Relaxed point defects in Sn3GeO8 (Immm)

Each is one defect in a periodic cell, named by the atoms that it adds and removes. Nearby atoms may have rearranged, and its site needn't be the most stable one. Unless it was free, the lattice is the bulk crystal's, which may come from another functional.

Ni in place of one Ge atom (Ge7NiO64Sn24, charge -2, atomic moments summing to 2 μB), relaxed in r2SCAN:
96
Lattice="6.2385 6.609 -6.627 6.2385 6.609 6.627 6.2385 -6.609 -6.627" pbc="T T T"
O 9.363 -1.304 -9.942
Sn 10.92 0.009 -9.941
O 12.476 1.256 -9.939
O 10.898 3.309 -8.633
O 14.051 3.308 -8.634
O 7.896 0.006 -7.874
O 10.804 0.01 -7.866
O 9.374 -1.948 -6.676
Sn 6.237 -6.598 -6.618
Sn 7.803 -3.304 -6.606
Sn 6.237 -0.009 -6.617
Ge 9.356 0.001 -6.627
Sn 12.476 0.011 -6.637
O 6.237 1.998 -6.621
O 9.339 1.95 -6.579
O 12.475 2.003 -6.594
Sn 7.794 3.306 -6.629
Sn 10.91 3.306 -6.648
Sn 14.041 3.306 -6.649
O 6.237 4.614 -6.618
O 12.475 4.608 -6.59
O 9.339 4.661 -6.576
O 15.612 4.661 -6.577
O 7.909 -0.007 -5.389
O 10.817 -0.003 -5.381
O 7.909 6.622 -5.389
O 10.817 6.619 -5.381
O 14.135 6.618 -5.381
O 17.042 6.621 -5.389
O 4.66 -3.305 -4.621
O 7.814 -3.306 -4.622
O 4.778 3.304 -4.563
O 7.695 3.304 -4.563
O 11.019 3.304 -4.559
O 13.932 3.304 -4.559
Sn 3.138 -3.303 -3.314
Ni 6.237 -3.303 -3.314
Sn 9.336 -3.303 -3.314
O 6.237 -1.253 -3.316
O 9.373 -1.286 -3.316
Sn 4.681 -0.006 -3.314
Sn 7.793 -0.007 -3.314
Sn 10.91 0.006 -3.314
O 3.124 1.307 -3.312
O 9.35 1.307 -3.313
O 12.475 1.346 -3.313
O 6.237 1.385 -3.312
Sn 3.12 3.306 -3.314
Ge 6.237 3.306 -3.314
Sn 9.355 3.306 -3.314
Ge 12.476 3.306 -3.314
O 6.237 5.226 -3.316
O 9.35 5.305 -3.316
O 12.476 5.265 -3.315
Sn 7.793 6.618 -3.314
Sn 10.91 6.606 -3.314
Sn 14.041 6.606 -3.314
O 9.373 7.898 -3.311
O 12.476 7.948 -3.313
O 15.578 7.898 -3.312
O 4.779 3.307 -2.065
O 7.696 3.308 -2.065
O 11.02 3.307 -2.069
O 13.932 3.308 -2.069
O 11.032 9.916 -2.069
O 13.92 9.916 -2.068
O 1.657 -0.007 -1.247
O 4.565 -0.01 -1.239
O 7.908 -0.01 -1.239
O 10.816 -0.006 -1.247
O 7.909 6.617 -1.239
O 10.817 6.615 -1.247
O 9.339 1.95 -0.051
O 3.136 1.95 -0.052
Ge 3.118 0.001 0
Sn 6.237 -0.009 -0.01
Ge 9.356 0.001 0
O 6.238 1.997 -0.01
O 12.475 2.003 -0.038
Sn 4.681 3.306 0.001
Sn 7.795 3.306 0.001
Sn 10.91 3.306 0.021
O 6.237 4.614 -0.006
O 12.476 4.608 -0.034
O 9.339 4.661 -0.049
Ge 9.356 6.61 -0.001
O 9.373 8.559 0.047
Sn 10.918 9.915 -0.002
O 7.896 6.606 1.246
O 10.804 6.603 1.238
O 4.793 3.304 2.068
O 7.68 3.305 2.068
Ge 6.237 3.306 3.313
O 6.237 5.273 3.312
O 9.339 5.323 3.31
Sn 7.802 6.615 3.313

Ni in place of one Ge atom (Ge7NiO64Sn24), relaxed in r2SCAN:
96
Lattice="6.2385 6.609 -6.627 6.2385 6.609 6.627 6.2385 -6.609 -6.627" pbc="T T T"
O 9.363 -1.301 -9.943
Sn 10.91 0.021 -9.941
O 12.475 1.377 -9.937
O 11.023 3.31 -8.704
O 13.927 3.311 -8.705
O 7.904 -0.003 -7.871
O 10.808 -0.003 -7.871
Sn 6.237 -6.608 -6.627
Sn 7.788 -3.304 -6.621
O 9.355 -1.962 -6.62
Sn 6.237 0.002 -6.626
Ge 9.356 0.001 -6.627
Sn 12.476 0.001 -6.628
O 9.357 1.964 -6.635
O 12.476 2.001 -6.621
Sn 7.792 3.305 -6.631
Sn 10.924 3.306 -6.634
Sn 14.028 3.306 -6.634
O 6.237 4.61 -6.626
O 9.357 4.647 -6.631
O 12.476 4.611 -6.615
O 15.594 4.648 -6.632
O 7.905 0.005 -5.384
O 10.809 0.005 -5.384
O 7.904 6.61 -5.384
O 10.809 6.611 -5.383
O 14.143 6.61 -5.383
O 17.048 6.611 -5.384
O 4.785 -3.307 -4.551
O 7.688 -3.307 -4.551
O 4.79 3.304 -4.558
O 7.684 3.305 -4.558
O 11.02 3.304 -4.56
O 13.932 3.304 -4.56
Sn 3.124 -3.303 -3.313
Ni 6.236 -3.302 -3.313
Sn 9.35 -3.302 -3.313
O 6.237 -1.374 -3.319
O 9.365 -1.303 -3.317
Sn 4.672 -0.019 -3.314
Sn 7.802 -0.019 -3.314
Sn 10.912 0.007 -3.314
O 3.125 1.304 -3.312
O 6.237 1.317 -3.313
O 9.349 1.304 -3.312
O 12.476 1.348 -3.312
Sn 3.12 3.306 -3.314
Ge 6.237 3.306 -3.314
Sn 9.355 3.306 -3.314
Ge 12.476 3.305 -3.314
O 6.237 5.294 -3.315
O 9.349 5.308 -3.316
O 12.476 5.263 -3.315
Sn 7.802 6.631 -3.314
Sn 10.912 6.604 -3.314
Sn 14.039 6.604 -3.314
O 9.365 7.915 -3.311
O 12.476 7.949 -3.313
O 15.586 7.915 -3.312
O 4.791 3.307 -2.071
O 7.684 3.307 -2.07
O 11.02 3.307 -2.068
O 13.932 3.307 -2.068
O 11.022 9.916 -2.07
O 13.929 9.916 -2.07
O 1.665 0.001 -1.245
O 4.57 0.001 -1.244
O 7.904 0.001 -1.244
O 10.809 0.002 -1.244
O 7.904 6.607 -1.244
O 10.809 6.607 -1.244
Ge 3.118 0.001 0
Sn 6.237 0.002 -0.001
Ge 9.357 0.001 0
O 3.117 1.964 0.004
O 6.237 2.001 -0.001
O 9.357 1.964 0.004
O 12.476 2 -0.012
Sn 4.682 3.306 0.002
Sn 7.792 3.306 0.003
Sn 10.924 3.306 0.006
O 6.237 4.61 0.001
O 9.357 4.647 0.006
O 12.476 4.611 -0.007
Ge 9.356 6.61 -0.001
O 9.355 8.573 -0.008
O 12.475 8.61 -0.002
Sn 10.92 9.915 -0.004
O 7.904 6.614 1.243
O 10.809 6.613 1.243
O 4.783 3.304 2.069
O 7.69 3.305 2.069
Ge 6.237 3.306 3.313
O 6.237 5.271 3.312
O 9.348 5.306 3.311
Sn 7.801 6.616 3.313

Ni in place of one Ge atom (Ge7NiO64Sn24, charge +2), loosely relaxed in r2SCAN:
96
Lattice="6.2385 6.609 -6.627 6.2385 6.609 6.627 6.2385 -6.609 -6.627" pbc="T T T"
Sn 10.812 -0.051 -9.924
O 11.98 1.812 -9.384
O 11.212 2.907 -8.795
O 13.956 3.4 -8.741
O 7.91 0.005 -7.876
O 10.797 -0.022 -7.871
O 9.372 1.967 -6.66
Sn 7.801 3.314 -6.664
O 9.403 4.626 -6.684
O 12.424 4.588 -6.73
Sn 6.239 -6.605 -6.627
O 6.24 -4.604 -6.576
Sn 7.794 -3.3 -6.647
O 9.359 -1.966 -6.621
Sn 6.245 0.011 -6.633
Ge 9.353 -0.018 -6.621
O 6.249 2.011 -6.624
O 12.491 1.997 -6.599
Sn 14.029 3.329 -6.646
O 15.603 4.659 -6.618
Sn 10.927 3.262 -6.471
O 7.913 0.017 -5.385
O 10.811 0.027 -5.382
O 7.9 6.599 -5.354
O 10.815 6.593 -5.389
O 14.127 6.584 -5.388
O 17.064 6.647 -5.348
O 7.7 -3.316 -4.567
O 4.793 -3.174 -4.559
O 4.801 3.334 -4.57
O 13.914 3.318 -4.569
O 7.7 3.358 -4.561
O 11.035 3.279 -4.49
Ni 6.304 -3.115 -3.375
O 6.262 -1.291 -3.338
O 9.39 -1.304 -3.335
Sn 4.672 0.015 -3.334
Sn 7.844 -0.003 -3.318
Sn 10.937 -0.002 -3.304
O 6.258 1.326 -3.333
O 9.373 1.296 -3.305
O 12.503 1.324 -3.302
Ge 6.236 3.23 -3.344
Sn 9.367 3.268 -3.275
Ge 12.497 3.285 -3.277
O 9.455 5.253 -3.303
O 12.464 5.251 -3.295
O 15.54 5.275 -3.317
O 6.225 5.426 -3.321
Sn 7.913 6.466 -3.307
Sn 10.943 6.633 -3.315
Sn 14.001 6.591 -3.314
O 9.328 7.893 -3.318
O 15.554 7.909 -3.341
O 12.481 7.963 -3.329
O 3.16 -1.347 -3.227
O 4.795 3.326 -2.106
O 13.949 3.279 -2.072
O 7.669 3.359 -2.1
O 11.022 9.896 -2.081
O 13.946 9.903 -2.11
O 11.039 3.262 -2.046
O 4.581 0.033 -1.265
O 7.884 6.632 -1.268
O 1.679 0 -1.226
O 7.912 0.009 -1.249
O 10.808 0.013 -1.226
O 10.808 6.634 -1.249
Ge 3.138 0.013 -0.014
Sn 6.237 0 -0.019
Ge 9.354 0.012 0.005
O 3.117 1.962 0.015
O 6.24 2.001 -0.041
O 9.353 1.978 0.035
Sn 4.683 3.3 -0.02
Sn 7.782 3.315 -0.036
Sn 10.929 3.321 -0.005
O 6.227 4.612 -0.022
O 12.488 4.619 -0.023
O 9.352 4.655 -0.03
Sn 6.235 6.602 0.014
Ge 9.363 6.622 -0.005
O 9.345 8.585 -0.014
Sn 10.926 9.917 -0.021
O 12.484 11.224 -0.027
O 7.919 6.58 1.24
O 10.811 6.615 1.237
O 7.644 3.323 2.017
O 4.786 3.284 2.053
Sn 9.294 3.284 3.174
Sn 3.137 3.302 3.292
Ge 6.224 3.308 3.304
O 6.246 5.254 3.316
Sn 7.815 6.577 3.323
O 9.352 7.896 3.289
Sn 9.351 9.889 3.283

Ni in place of one Ge atom (Ge7NiO64Sn24, charge -1, atomic moments summing to 1 μB), loosely relaxed in r2SCAN:
96
Lattice="6.2385 6.609 -6.627 6.2385 6.609 6.627 6.2385 -6.609 -6.627" pbc="T T T"
Sn 12.476 0.002 -13.249
Sn 10.918 -0.007 -9.941
O 12.476 1.249 -9.939
O 11.009 3.308 -8.693
O 13.947 3.308 -8.689
O 7.899 -0.001 -7.874
O 10.802 -0.015 -7.865
Sn 10.921 3.306 -6.651
Sn 7.791 -3.304 -6.604
O 9.356 -1.959 -6.623
Sn 6.237 0 -6.622
Ge 9.356 0.001 -6.627
Sn 12.476 0.002 -6.633
O 9.357 1.961 -6.632
O 12.476 1.999 -6.614
Sn 7.796 3.306 -6.63
Sn 14.031 3.306 -6.65
O 12.476 4.612 -6.61
O 9.357 4.65 -6.629
O 15.595 4.651 -6.627
O 7.91 0.018 -5.391
O 10.813 0.004 -5.381
O 7.91 6.597 -5.391
O 10.813 6.612 -5.381
O 14.138 6.612 -5.381
O 17.042 6.599 -5.39
O 4.766 -3.305 -4.565
O 7.704 -3.305 -4.562
O 4.772 3.304 -4.565
O 7.702 3.304 -4.565
O 11.023 3.304 -4.564
O 13.928 3.305 -4.564
Sn 3.141 -3.303 -3.315
Ni 6.237 -3.303 -3.314
Sn 9.334 -3.303 -3.313
O 9.36 -1.294 -3.317
O 6.237 -1.245 -3.315
Sn 4.679 0.01 -3.314
Sn 7.795 0.01 -3.314
Sn 10.911 0 -3.314
O 9.357 1.307 -3.312
O 12.476 1.344 -3.313
O 6.237 1.39 -3.312
Ge 6.237 3.306 -3.314
Sn 9.36 3.306 -3.314
Ge 12.476 3.306 -3.314
Sn 15.591 3.306 -3.314
O 6.237 5.221 -3.316
O 9.358 5.304 -3.316
O 12.475 5.268 -3.315
O 15.594 5.304 -3.316
Sn 7.795 6.602 -3.314
Sn 10.911 6.612 -3.314
Sn 14.04 6.611 -3.314
O 9.36 7.907 -3.313
O 15.591 7.906 -3.311
O 12.476 7.955 -3.313
O 4.772 3.307 -2.062
O 7.702 3.308 -2.063
O 11.023 3.307 -2.064
O 13.928 3.307 -2.063
O 11.02 9.916 -2.07
O 13.932 9.917 -2.071
O 1.661 0 -1.247
O 4.564 0.015 -1.238
O 7.91 0.013 -1.238
O 10.813 0 -1.247
O 7.91 6.595 -1.238
O 10.813 6.609 -1.247
Ge 3.118 0.001 0
Sn 6.237 0 -0.006
Ge 9.357 0.001 0
O 3.117 1.961 0.001
O 6.237 2.002 0.001
O 9.356 1.96 -0.001
O 12.476 2 -0.018
Sn 4.678 3.306 0.002
Sn 7.796 3.306 0.002
Sn 10.92 3.306 0.022
O 6.237 4.609 0.004
O 12.475 4.612 -0.014
O 9.356 4.651 0.002
Ge 9.356 6.61 -0.001
O 9.356 8.569 -0.002
O 12.476 8.611 -0.005
Sn 10.917 9.915 -0.002
O 12.476 11.218 -0.002
O 7.9 6.611 1.246
O 10.803 6.625 1.237
O 4.78 3.304 2.07
O 7.693 3.305 2.069
Ge 6.237 3.306 3.313
O 6.237 5.266 3.312
O 9.353 5.315 3.312
Sn 7.801 6.609 3.313
O 9.355 7.916 3.315

Ni in place of one Ge atom (Ge7NiO64Sn24, charge +1, atomic moments summing to 2.8 μB), loosely relaxed in r2SCAN:
96
Lattice="6.2385 6.609 -6.627 6.2385 6.609 6.627 6.2385 -6.609 -6.627" pbc="T T T"
Sn 10.91 -0.017 -9.94
O 9.36 1.304 -9.939
O 12.476 1.265 -9.939
O 11.038 3.307 -8.711
O 13.917 3.307 -8.706
O 7.903 -0.005 -7.873
O 10.805 -0.019 -7.867
O 6.237 -4.609 -6.62
Sn 7.787 -3.303 -6.628
O 6.237 -1.997 -6.617
O 9.349 -1.961 -6.607
Ge 9.356 0.001 -6.627
O 9.363 1.963 -6.648
O 12.476 2 -6.638
Sn 7.796 3.306 -6.631
Sn 10.925 3.306 -6.627
Sn 14.027 3.306 -6.624
O 9.363 4.648 -6.645
O 12.476 4.612 -6.635
O 15.589 4.648 -6.642
O 7.908 0.022 -5.387
O 10.809 0.008 -5.382
O 7.908 6.593 -5.387
O 10.809 6.607 -5.382
O 14.143 6.607 -5.382
O 17.044 6.596 -5.387
O 4.775 3.305 -4.562
O 7.699 3.305 -4.564
O 11.025 3.304 -4.561
O 13.926 3.305 -4.56
O 4.795 -3.305 -4.548
O 7.674 -3.304 -4.543
Sn 3.118 -3.304 -3.313
Ni 6.237 -3.303 -3.314
Sn 9.356 -3.303 -3.314
O 3.122 -1.302 -3.315
O 6.237 -1.262 -3.315
O 9.352 -1.301 -3.316
Sn 4.67 0.019 -3.314
Sn 7.803 0.019 -3.314
Sn 10.913 -0.002 -3.314
O 9.362 1.309 -3.312
O 12.476 1.345 -3.313
O 6.237 1.382 -3.313
Ge 6.237 3.306 -3.314
Sn 9.361 3.306 -3.315
Ge 12.476 3.305 -3.314
Sn 15.59 3.306 -3.313
O 6.237 5.229 -3.315
O 9.362 5.302 -3.315
O 12.476 5.266 -3.315
O 15.589 5.303 -3.316
Sn 7.803 6.593 -3.314
Sn 10.913 6.614 -3.314
Sn 14.038 6.614 -3.314
O 9.353 7.913 -3.313
O 12.476 7.958 -3.313
O 4.775 3.307 -2.064
O 7.699 3.307 -2.066
O 11.025 3.307 -2.069
O 13.926 3.307 -2.067
O 11.022 9.916 -2.07
O 13.93 9.916 -2.07
O 1.665 0.005 -1.246
O 4.566 0.019 -1.241
O 7.907 0.016 -1.241
O 10.809 0.004 -1.246
O 7.907 6.593 -1.241
O 10.809 6.605 -1.246
Ge 3.118 0.001 0
Sn 6.237 0.003 0.001
Ge 9.356 0.001 0
O 3.111 1.964 0.017
O 6.236 2.004 0.002
O 9.362 1.964 0.013
Sn 4.678 3.306 0.003
Sn 7.794 3.306 0.002
Sn 10.925 3.306 -0.005
O 6.236 4.608 0.005
O 9.361 4.648 0.015
Sn 6.237 6.609 0.001
Ge 9.356 6.61 0
Sn 12.475 6.612 -0.002
O 9.351 8.572 -0.016
O 12.476 8.613 -0.006
Sn 10.918 9.915 -0.003
O 12.476 11.217 -0.003
O 7.904 6.615 1.245
O 10.806 6.628 1.24
O 4.783 3.305 2.069
O 7.691 3.305 2.069
Ge 6.237 3.306 3.313
O 6.237 5.263 3.312
Sn 7.8 6.607 3.313
O 9.35 7.918 3.314
Sn 6.237 6.609 6.625
